Relaxed surfaces of Ca2YLiZrHf3O12 (P41)

Miller indices refer to the conventional cell with roughly a = 7.9 Å, c = 15.8 Å. A slab's termination, or an adsorbate's site, needn't be the most stable one. Unless it was free, the lattice is the bulk crystal's, which may come from another functional.

A (100) slab (16 Ca, 24 Hf, 8 Li, 96 O, 8 Y and 8 Zr atoms), relaxed in r2SCAN:
160
Lattice="7.949 0 0 0 15.8215 0 0 0 31.2083" pbc="T T F"
Ca 7.945 5.977 7.603
O 1.387 7.693 7.73
O 6.562 7.695 7.719
Y 3.99 3.049 7.771
O 2.524 4.588 7.766
O 5.451 4.586 7.771
Li 3.985 5.919 7.943
Ca 0.007 9.564 8
O 2.396 2.085 9.033
O 0.007 4.073 8.988
O 0.011 11.754 9.003
O 5.565 2.078 9.054
O 2.206 10.008 9.138
O 5.748 10.007 9.114
O 3.985 15.479 9.071
O 3.977 7.319 9.316
Hf 2.095 8.024 9.498
Hf 5.86 8.022 9.488
Zr 2.113 0.185 9.661
Hf 5.841 0.189 9.691
Hf 1.868 4.111 9.661
Hf 6.099 4.104 9.674
Zr 6.048 11.862 9.83
O 7.936 0.279 9.918
Hf 1.896 11.857 9.85
O 3.982 4.12 10.074
O 1.748 13.921 10.113
O 6.191 13.947 10.116
O 7.947 8.402 10.15
O 3.96 12.062 10.161
O 1.661 6.039 10.285
O 6.297 6.042 10.273
Ca 3.979 6.239 11.49
Y 0.004 14.463 11.516
O 2.529 0.387 11.557
O 5.411 0.401 11.565
Ca 3.978 2.359 11.634
O 1.611 3.357 11.603
O 6.353 3.373 11.619
Y 0 6.735 11.628
Ca 3.968 14.037 11.572
O 2.501 8.241 11.696
O 5.449 8.242 11.688
Li 7.948 9.842 11.693
Ca 3.969 10.131 11.725
O 1.54 11.314 11.682
O 6.391 11.312 11.679
Li 0 2.103 11.776
O 0 0.443 13.009
O 1.61 13.948 13.049
O 6.343 13.952 13.049
O 3.985 4.266 13.087
O 3.971 12.134 13.12
O 0.009 8.466 13.227
O 1.455 6.048 13.288
O 6.493 6.028 13.279
Zr 1.913 4.065 13.478
Hf 6.037 4.06 13.491
Hf 1.93 12.026 13.611
Hf 6.012 12.031 13.608
Hf 2.051 0.1 13.658
Hf 5.9 0.103 13.66
Hf 2.082 8.036 13.682
Zr 5.85 8.029 13.685
O 3.976 15.291 13.912
O 2.448 2.063 14.036
O 5.511 2.072 14.033
O 3.962 7.362 14.072
O 2.415 10.011 14.109
O 5.535 10.018 14.117
O 7.945 3.703 14.155
O 7.946 11.79 14.225
Ca 0.005 5.881 15.393
Ca 7.946 9.802 15.532
O 1.408 15.658 15.54
Y 3.976 2.728 15.564
O 2.466 4.49 15.602
O 5.494 4.482 15.592
Li 3.967 5.993 15.58
Y 3.973 10.638 15.644
O 2.455 12.393 15.616
O 5.483 12.401 15.606
Li 3.982 13.904 15.628
O 6.53 15.667 15.55
Ca 0.003 1.891 15.677
O 6.541 7.747 15.668
O 1.419 7.756 15.658
Ca 7.944 13.792 15.815
O 0.003 3.879 16.983
O 2.414 2.107 17.091
O 5.534 2.1 17.099
O 0.004 11.614 17.054
O 3.987 15.273 17.136
O 2.438 9.983 17.176
O 5.501 9.974 17.172
O 3.973 7.38 17.296
Zr 2.099 0.119 17.523
Hf 5.867 0.126 17.526
Hf 2.049 8.014 17.548
Hf 1.937 4.121 17.6
Hf 6.019 4.116 17.598
Hf 5.898 8.011 17.551
Hf 1.912 11.971 17.718
Zr 6.036 11.976 17.73
O 1.456 13.939 17.93
O 6.494 13.958 17.92
O 7.94 0.556 17.982
O 3.978 4.223 18.088
O 3.964 12.176 18.121
O 1.606 6.042 18.159
O 6.339 6.037 18.16
O 0 8.353 18.199
Li 0 10.014 19.432
O 2.5 0.332 19.52
O 5.448 0.33 19.512
Li 0.001 1.931 19.515
Ca 3.98 2.22 19.484
O 1.558 3.401 19.529
O 6.409 3.403 19.526
Ca 3.981 6.126 19.636
O 2.538 8.312 19.643
Ca 3.971 10.27 19.575
O 1.596 11.284 19.59
O 6.338 11.267 19.606
Y 0 14.645 19.58
Y 7.945 6.552 19.692
O 5.42 8.298 19.651
Ca 3.97 14.149 19.718
O 6.288 13.949 20.924
O 1.652 13.952 20.935
O 3.989 4.151 21.047
O 0.002 0.491 21.058
O 1.758 6.036 21.092
O 6.201 6.011 21.095
O 3.967 12.03 21.135
O 0.013 8.19 21.29
Hf 6.053 3.946 21.358
Zr 1.901 3.951 21.379
Hf 2.108 8.099 21.518
Zr 5.836 8.096 21.547
Hf 1.85 12.015 21.535
Hf 6.081 12.021 21.548
Hf 2.089 0.111 21.72
Hf 5.854 0.113 21.71
O 3.972 15.23 21.893
O 2.201 2.096 22.095
O 5.743 2.097 22.07
O 3.963 7.568 22.137
O 7.938 3.843 22.205
O 2.384 9.989 22.154
O 5.552 9.995 22.175
O 7.942 11.984 22.221
Ca 7.942 1.653 23.208
Li 3.964 13.829 23.265
Y 3.959 10.959 23.438
O 2.498 12.497 23.438
O 5.425 12.499 23.442
O 1.387 15.605 23.49
O 6.562 15.604 23.479
Ca 0.004 13.888 23.605

A (100) slab (16 Ca, 24 Hf, 8 Li, 96 O, 8 Y and 8 Zr atoms), relaxed in r2SCAN with the first 56 atoms held:
160
Lattice="7.949 0 0 0 15.8215 0 0 0 29.8015" pbc="T T F"
O 3.984 4.24 13.132
O 3.971 12.158 13.126
O -0.001 0.534 13.176
O 1.519 6.049 13.166
O 6.428 6.03 13.164
O 0.011 8.451 13.166
O 1.527 13.949 13.18
O 6.422 13.952 13.174
Zr 1.913 4.082 13.53
Hf 6.034 4.08 13.537
Hf 1.917 11.991 13.538
Hf 6.025 11.995 13.544
Hf 2.073 0.124 13.695
Hf 5.877 0.125 13.693
Hf 2.066 8.039 13.686
Zr 5.869 8.037 13.696
O 3.963 7.347 13.982
O 3.975 15.271 13.99
O 2.446 2.075 14.089
O 5.519 2.083 14.082
O 2.436 9.996 14.083
O 5.505 10.004 14.091
O 7.944 3.777 14.203
O 7.946 11.692 14.184
Ca 7.938 1.889 15.611
Y 3.98 2.774 15.604
O 2.444 4.496 15.62
O 5.516 4.49 15.61
Ca 0.002 5.845 15.62
Li 3.967 5.989 15.614
O 1.425 7.736 15.607
O 6.542 7.732 15.615
Ca 0.011 9.8 15.608
Y 3.968 10.684 15.615
O 2.433 12.4 15.609
O 5.505 12.407 15.599
Ca 7.947 13.756 15.599
Li 3.982 13.9 15.605
O 1.407 15.643 15.604
O 6.524 15.647 15.612
O 0.002 3.781 17.035
O 0.005 11.688 17.017
O 2.444 2.093 17.128
O 5.513 2.085 17.136
O 2.43 9.993 17.137
O 5.503 9.986 17.13
O 3.974 7.36 17.229
O 3.985 15.257 17.237
Zr 2.08 0.126 17.523
Hf 5.883 0.129 17.533
Hf 2.072 8.035 17.527
Hf 5.876 8.035 17.524
Hf 1.924 4.084 17.675
Hf 6.032 4.08 17.681
Hf 1.915 11.99 17.683
Zr 6.035 11.993 17.689
Y 3.984 2.894 7.72
O 2.523 4.419 7.748
O 5.447 4.411 7.75
O 1.441 7.84 7.686
O 6.515 7.847 7.681
Y 3.971 10.776 7.723
O 5.433 12.3 7.743
O 1.422 15.749 7.679
O 6.51 15.759 7.69
O 2.519 12.305 7.751
Ca 7.946 6.094 7.906
Ca 0.01 9.553 7.941
Ca 7.932 13.999 7.908
Ca 7.942 1.654 7.954
Li 3.983 5.73 8.071
Li 3.982 13.611 8.086
O 0.004 3.757 8.98
O 0.007 11.658 8.962
O 2.508 2.097 9.203
O 5.44 2.09 9.227
O 2.507 9.993 9.232
O 5.418 9.985 9.234
O 3.975 7.253 9.298
O 3.989 15.148 9.303
Zr 2.124 0.097 9.52
Hf 5.839 0.105 9.544
Hf 2.117 8.008 9.538
Hf 5.834 8.01 9.531
Hf 1.905 4.08 9.715
Hf 6.054 4.075 9.728
Hf 1.898 11.983 9.723
Zr 6.054 11.983 9.73
O 1.455 6.042 10.031
O 6.496 6.041 10.021
O 1.442 13.942 10.026
O 6.507 13.962 10.027
O 7.935 0.586 10.084
O 7.948 8.488 10.075
O 3.98 4.293 10.157
O 3.964 12.21 10.163
O 2.461 0.255 11.647
O 5.474 0.264 11.645
Ca 3.977 2.284 11.615
O 1.62 3.387 11.624
O 6.345 3.401 11.638
Y 7.942 6.772 11.626
O 2.474 8.173 11.638
O 5.485 8.162 11.632
Ca 3.97 10.198 11.603
O 1.607 11.313 11.639
O 6.333 11.297 11.65
Y 0.008 14.681 11.634
Li 7.948 2.028 11.656
Ca 3.977 6.245 11.692
Li 0.005 9.948 11.672
Ca 3.97 14.154 11.702
O 1.527 6.039 18.027
O 6.417 6.036 18.026
O 1.522 13.938 18.044
O 6.43 13.954 18.041
O 7.939 0.497 18.115
O 3.979 4.218 18.123
O 0.001 8.401 18.101
O 3.965 12.125 18.115
Li 0.009 2.001 19.488
Li 7.948 9.862 19.527
O 2.509 0.423 19.599
O 5.434 0.424 19.586
O 1.556 3.415 19.577
O 6.413 3.42 19.578
O 2.521 8.343 19.575
O 5.442 8.337 19.582
Ca 3.974 10.245 19.625
O 1.546 11.32 19.577
O 6.396 11.302 19.594
Ca 3.966 2.342 19.665
Y 7.942 6.541 19.665
Y 0.006 14.449 19.684
Ca 3.982 6.15 19.788
Ca 3.972 14.059 19.793
O 6.18 6.038 20.997
O 1.773 6.057 20.994
O 1.792 13.95 21.004
O 6.162 13.95 20.995
O 3.99 4.239 21.124
O 3.976 12.132 21.11
O 0.002 0.275 21.209
O 0.013 8.221 21.157
Hf 6.075 3.99 21.433
Hf 1.875 11.893 21.433
Hf 6.074 11.902 21.441
Hf 2.108 0.216 21.506
Hf 5.844 0.225 21.494
Zr 1.863 3.991 21.463
Hf 2.102 8.142 21.48
Zr 5.841 8.148 21.52
O 3.966 7.537 21.941
O 2.326 2.097 21.997
O 5.633 2.104 21.979
O 2.313 10.016 21.998
O 5.642 10.026 22.039
O 3.979 15.451 21.95
O 7.94 4.066 22.144
O 0.002 11.983 22.1

A (110) slab (16 Ca, 24 Hf, 8 Li, 96 O, 8 Y and 8 Zr atoms), relaxed in r2SCAN with the first 64 atoms held:
160
Lattice="11.2415 0 0 0 15.8215 0 0 0 25.9552" pbc="T T F"
Zr 5.738 0.126 11.539
Hf 11.132 0.125 11.516
Li 2.812 2.034 11.518
O 6.275 2.093 11.518
O 10.603 2.083 11.538
Y 8.439 2.774 11.526
Hf 0.112 4.08 11.517
Hf 5.52 4.084 11.537
O 0.654 6.03 11.532
O 4.978 6.041 11.517
Li 8.423 5.989 11.524
Y 2.811 6.729 11.518
Hf 5.73 8.035 11.536
Zr 11.124 8.037 11.513
Li 2.809 9.945 11.534
O 6.259 9.993 11.513
O 10.587 10.004 11.534
Y 8.423 10.684 11.525
Hf 0.1 11.995 11.515
Hf 5.509 11.99 11.535
O 4.966 13.941 11.52
Li 8.439 13.9 11.528
O 0.643 13.952 11.535
Y 2.81 14.64 11.534
O 1.72 0.534 12.615
O 9.52 4.49 12.616
O 1.735 8.451 12.616
O 9.521 12.407 12.601
O 3.969 3.391 12.669
O 7.286 7.36 12.67
O 3.955 11.316 12.671
O 7.288 15.257 12.684
O 4.555 0.285 13.285
O 0.991 3.777 13.338
O 6.677 4.247 13.285
O 10.243 7.732 13.345
O 4.569 8.203 13.28
O 1.006 11.692 13.327
O 6.672 12.151 13.271
O 10.232 15.647 13.33
O 8.44 2.085 13.694
O 2.802 6.049 13.682
O 8.437 9.986 13.682
O 2.798 13.949 13.698
Hf 8.421 0.129 14.236
Zr 2.824 4.082 14.219
Hf 8.422 8.035 14.224
Hf 2.821 11.991 14.227
Ca 11.233 1.889 14.33
Ca 5.622 2.288 14.343
Ca 11.235 5.845 14.345
Ca 5.627 6.243 14.335
Ca 0.009 9.8 14.342
Ca 5.619 10.199 14.33
Ca 0.006 13.756 14.327
Ca 5.614 14.154 14.338
Hf 2.82 0.124 14.448
Hf 8.421 4.08 14.446
Hf 2.821 8.039 14.437
Zr 8.418 11.993 14.454
O 2.805 2.075 14.991
O 8.444 6.038 14.975
O 2.802 9.996 14.979
O 8.44 13.96 14.991
O 4.668 0.095 7.782
O 6.554 4.043 7.775
O 4.683 8.015 7.783
O 6.57 11.964 7.781
O 1 12.379 7.941
O 10.231 0.508 7.956
O 1.007 4.458 7.965
O 10.24 8.41 7.969
O 8.633 6.119 8.13
O 2.557 10.037 8.131
O 2.596 2.153 8.156
O 8.65 14.016 8.153
Ca 5.754 2.038 8.672
Ca 0.167 2.252 8.678
Zr 8.21 4.242 8.72
Ca 5.473 6.016 8.666
Ca 11.082 6.208 8.676
Hf 3.032 8.198 8.746
Ca 5.776 9.963 8.667
Ca 0.161 10.161 8.674
Ca 5.471 13.916 8.656
Ca 11.072 14.129 8.672
Hf 3.021 0.289 8.753
Hf 8.215 12.159 8.752
Hf 8.597 0.085 8.915
Hf 2.646 4.039 8.918
Hf 8.595 7.998 8.913
Zr 2.634 11.948 8.892
O 8.181 2.134 9.208
O 3.059 6.104 9.191
O 8.196 10.062 9.2
O 3.042 14.028 9.207
O 4.616 3.804 9.71
O 6.629 7.76 9.707
O 4.621 11.709 9.703
O 6.623 15.663 9.692
O 1.104 0.184 9.797
O 10.134 4.13 9.807
O 1.123 8.072 9.796
O 10.13 12.05 9.79
O 3.868 0.629 10.517
O 1.75 3.415 10.539
O 7.359 4.573 10.524
O 9.485 7.351 10.527
O 3.882 8.532 10.516
O 1.722 11.306 10.523
O 7.361 12.489 10.52
O 9.497 15.281 10.533
O 6.614 0.342 15.286
O 10.285 3.868 15.301
O 4.634 4.293 15.293
O 0.959 7.832 15.291
O 6.629 8.249 15.29
O 10.307 11.786 15.28
O 4.618 12.21 15.285
O 0.955 15.737 15.295
O 7.225 3.297 15.917
O 4.02 7.248 15.902
O 7.202 11.199 15.913
O 4.02 15.167 15.919
O 9.522 0.514 16.087
O 1.701 4.47 16.106
O 9.542 8.424 16.09
O 1.705 12.375 16.089
Hf 5.68 0.121 16.999
Li 8.232 1.803 16.978
Hf 5.571 4.074 17.003
Li 3.009 5.767 16.977
Zr 5.675 8.035 17.024
Li 8.242 9.714 16.977
O 4.948 9.925 17.048
Hf 5.551 11.992 16.998
Li 3.007 13.665 16.968
O 6.283 13.868 17.039
O 4.962 2.002 17.052
Hf 10.899 4.203 17.135
O 6.304 5.943 17.051
Hf 0.35 8.155 17.126
Hf 10.893 12.107 17.122
Zr 0.364 0.245 17.161
Y 2.724 2.565 17.241
Y 8.527 6.491 17.233
Y 2.713 10.458 17.237
Y 8.523 14.411 17.24
O 10.928 6.289 17.431
O 0.316 10.241 17.435
O 0.342 2.354 17.484
O 10.919 14.185 17.453
O 2.144 0.462 17.843
O 9.12 4.421 17.842
O 2.129 8.372 17.832
O 9.103 12.309 17.802
O 7.364 0.314 18.002
O 3.883 4.283 18
O 7.374 8.227 18.006
O 3.868 12.192 17.998

A (001) slab (8 Ca, 12 Hf, 4 Li, 48 O, 4 Y and 4 Zr atoms), relaxed in r2SCAN with the first 32 atoms held:
80
Lattice="7.949 0 0 0 7.949 0 0 0 29.7725" pbc="T T F"
Ca 3.98 3.971 12.004
Y 3.98 0.005 12.49
O 1.627 3.985 13.107
O 6.33 3.975 13.121
O 7.944 1.407 13.493
O 0.002 6.524 13.497
Zr 1.913 2.08 13.798
Hf 6.034 2.073 13.796
Hf 1.924 5.883 13.8
Hf 6.032 5.877 13.796
O 3.984 2.477 13.956
O 3.978 5.465 13.963
O 5.516 -0.001 14.206
O 2.444 7.938 14.212
Ca 0.002 7.938 15.561
O 6.428 2.446 15.746
Li 3.967 7.944 15.705
O 1.519 2.444 15.765
O 1.527 5.513 15.757
O 6.422 5.519 15.754
Ca 3.978 3.98 15.959
Y 7.944 3.98 16.445
O 3.963 1.627 17.063
O 3.974 6.33 17.076
O 6.542 7.944 17.448
O 1.425 0.002 17.452
Hf 2.066 1.924 17.755
Zr 5.869 1.913 17.753
Hf 2.072 6.032 17.751
Hf 5.876 6.034 17.751
O 2.484 3.978 17.919
O 5.472 3.984 17.911
Ca 7.941 0.544 7.885
O 1.45 2.291 7.935
O 6.5 2.319 7.94
O 6.221 5.346 7.921
O 1.74 5.38 7.904
Y 0.027 4.013 8.243
Ca 3.96 4.146 8.213
Li 4.386 0.038 8.58
O 3.982 1.692 9.269
O 3.989 6.349 9.328
O 6.386 0.014 9.53
O 1.353 0.028 9.658
Hf 2.046 2.001 9.84
Zr 2.012 6.028 9.787
Hf 5.963 5.959 9.806
Hf 5.931 2.056 9.855
O 2.52 3.972 10.154
O 5.371 3.987 10.178
O 7.941 5.444 10.213
O 7.942 2.447 10.35
Ca 7.866 0.039 11.572
Li 0.063 3.98 11.611
O 2.445 1.533 11.881
O 5.567 1.506 11.88
O 2.431 6.414 11.891
O 5.583 6.439 11.878
O 0.011 2.429 18.279
O 0.001 5.532 18.271
Ca 0 0.002 19.448
Li 7.943 3.981 19.572
O 2.38 1.511 19.783
O 5.584 1.49 19.797
O 2.386 6.423 19.781
O 5.561 6.431 19.781
Ca 3.978 3.994 19.995
Y 3.978 7.941 20.535
O 1.725 3.976 21.402
O 6.221 3.965 21.372
O 0.006 6.419 21.427
O 0.003 1.548 21.479
Hf 1.939 1.972 21.644
Hf 1.933 5.977 21.643
Hf 6.017 1.965 21.653
Zr 6.025 5.971 21.669
O 3.976 2.257 21.808
O 3.969 5.697 21.805
O 2.353 7.947 22.142
O 5.589 0.003 22.161

A (102) slab (16 Ca, 24 Hf, 8 Li, 96 O, 8 Y and 8 Zr atoms), relaxed in r2SCAN with the first 64 atoms held:
160
Lattice="7.949 0 0 0 22.4291 0 0 0 26.0058" pbc="T T F"
O 0.005 7.247 10.933
O 0.002 18.451 10.949
O 3.963 0.702 11.323
O 3.975 11.92 11.338
Ca 7.947 9.711 11.399
Ca 0.002 20.91 11.414
O 0.011 2.059 11.53
Li 0.005 4.193 11.514
Li 3.982 9.808 11.505
O -0.001 13.262 11.533
Li 7.944 15.417 11.504
Li 3.967 21.016 11.512
Hf 2.066 1.4 11.605
Zr 5.869 1.391 11.61
Hf 1.915 6.989 11.617
Zr 6.035 6.985 11.624
Hf 2.073 12.605 11.608
Hf 5.877 12.607 11.607
Hf 1.924 18.212 11.615
Hf 6.032 18.204 11.617
Ca 3.969 4.379 11.686
Ca 3.98 15.589 11.691
O 3.965 6.815 12.016
O 3.978 18.03 12.026
O 6.322 5.148 12.478
O 1.619 5.164 12.481
O 1.627 16.378 12.463
O 6.33 16.38 12.48
O 1.407 11.038 12.74
O 6.524 11.036 12.749
O 6.542 22.245 12.748
O 1.425 22.254 12.745
O 2.436 2.499 13.272
O 5.505 2.499 13.283
O 1.521 8.1 13.263
O 6.43 8.115 13.275
O 2.446 13.702 13.269
O 5.519 13.712 13.27
O 1.527 19.33 13.263
O 6.422 19.332 13.257
O 3.985 9.609 13.619
O 3.974 20.839 13.622
O 3.971 4.703 14.129
O 3.984 15.907 14.128
Ca 0.011 1.28 14.208
Ca 7.938 12.492 14.211
Hf 1.917 4.293 14.301
Hf 6.025 4.291 14.308
Zr 2.08 9.893 14.31
Hf 5.883 9.888 14.319
Zr 1.913 15.514 14.297
Hf 6.034 15.508 14.3
Hf 2.072 21.104 14.311
Hf 5.876 21.106 14.309
O 7.946 3.623 14.545
Ca 3.971 7.163 14.496
Ca 3.978 18.386 14.488
O 7.944 14.822 14.555
Y 3.968 1.899 14.84
Y 0.005 7.506 14.841
Y 3.98 13.121 14.833
Y 7.944 18.729 14.832
O 7.938 9.81 14.977
O 0.001 21.027 14.966
O 6.088 2.431 7.845
O 1.857 13.629 7.849
O 1.869 2.425 7.854
O 2.161 8.018 7.886
O 5.775 8.03 7.873
O 6.083 13.631 7.859
O 2.159 19.218 7.877
O 5.782 19.238 7.879
O 3.973 4.693 8.041
O 3.998 15.92 8.023
O 3.986 21.626 8.432
Y 3.973 6.899 8.525
O 3.969 10.398 8.456
Y 3.985 18.112 8.532
Ca 7.933 7.203 8.647
Ca 7.93 18.415 8.657
Ca 3.983 1.42 8.845
Hf 2.099 4.117 8.813
Hf 5.852 4.121 8.804
Zr 2.104 15.328 8.791
Hf 5.852 15.326 8.812
Y 0.001 1.748 8.922
O 7.945 9.523 8.909
Hf 2.08 9.716 8.919
Hf 5.862 9.723 8.911
Ca 3.983 12.617 8.869
Y 7.944 12.952 8.939
O 7.936 20.721 8.919
Zr 2.085 20.934 8.898
Hf 5.863 20.936 8.917
O 0.004 4.213 9.018
O 7.937 15.421 9.024
O 5.68 5.99 9.749
O 1.605 0.397 9.781
O 6.33 0.393 9.76
O 2.295 5.976 9.78
O 1.615 11.6 9.78
O 6.325 11.607 9.777
O 2.307 17.198 9.784
O 5.672 17.194 9.776
O 2.57 3.079 10.383
O 5.369 3.089 10.37
O 2.578 14.279 10.377
O 5.378 14.289 10.384
O 2.372 8.876 10.632
O 5.573 8.889 10.625
O 2.378 20.085 10.628
O 5.566 20.084 10.627
O 2.293 0.414 15.384
O 5.623 0.403 15.389
O 1.651 5.983 15.445
O 6.294 5.993 15.437
O 2.301 11.649 15.383
O 5.647 11.632 15.383
O 1.653 17.22 15.44
O 6.329 17.189 15.443
O 2.43 8.509 15.813
O 5.51 8.521 15.816
O 2.439 19.74 15.808
O 5.514 19.729 15.801
O 2.399 3.077 15.99
O 5.52 3.088 15.989
O 2.416 14.294 16.004
O 5.54 14.297 15.998
Ca 0.016 4.053 17.109
Ca 7.943 15.262 17.091
Hf 1.975 1.092 17.238
Li 3.94 3.629 17.182
O 0.004 7.564 17.239
Hf 1.986 12.315 17.237
Hf 5.967 12.306 17.236
Li 3.973 14.819 17.18
O 0.019 18.807 17.24
Zr 5.962 1.091 17.27
O 0.009 1.729 17.301
Hf 1.982 6.806 17.292
Hf 5.974 6.807 17.287
O 0 12.932 17.281
Hf 1.97 18.03 17.291
Zr 5.966 18.034 17.322
Ca 3.954 20.762 17.336
Ca 3.978 9.543 17.363
Li 0.004 9.696 17.375
Li 0.047 20.894 17.358
O 3.951 1.473 17.61
O 3.979 12.682 17.596
O 3.977 7.216 17.723
O 3.954 18.455 17.748
O 1.885 10.553 17.92
O 6.07 10.551 17.928
O 1.868 21.759 17.921
O 6.059 21.759 17.939
O 1.729 5.137 18.084
O 6.26 5.148 18.086
O 1.679 16.366 18.084
O 6.232 16.365 18.095
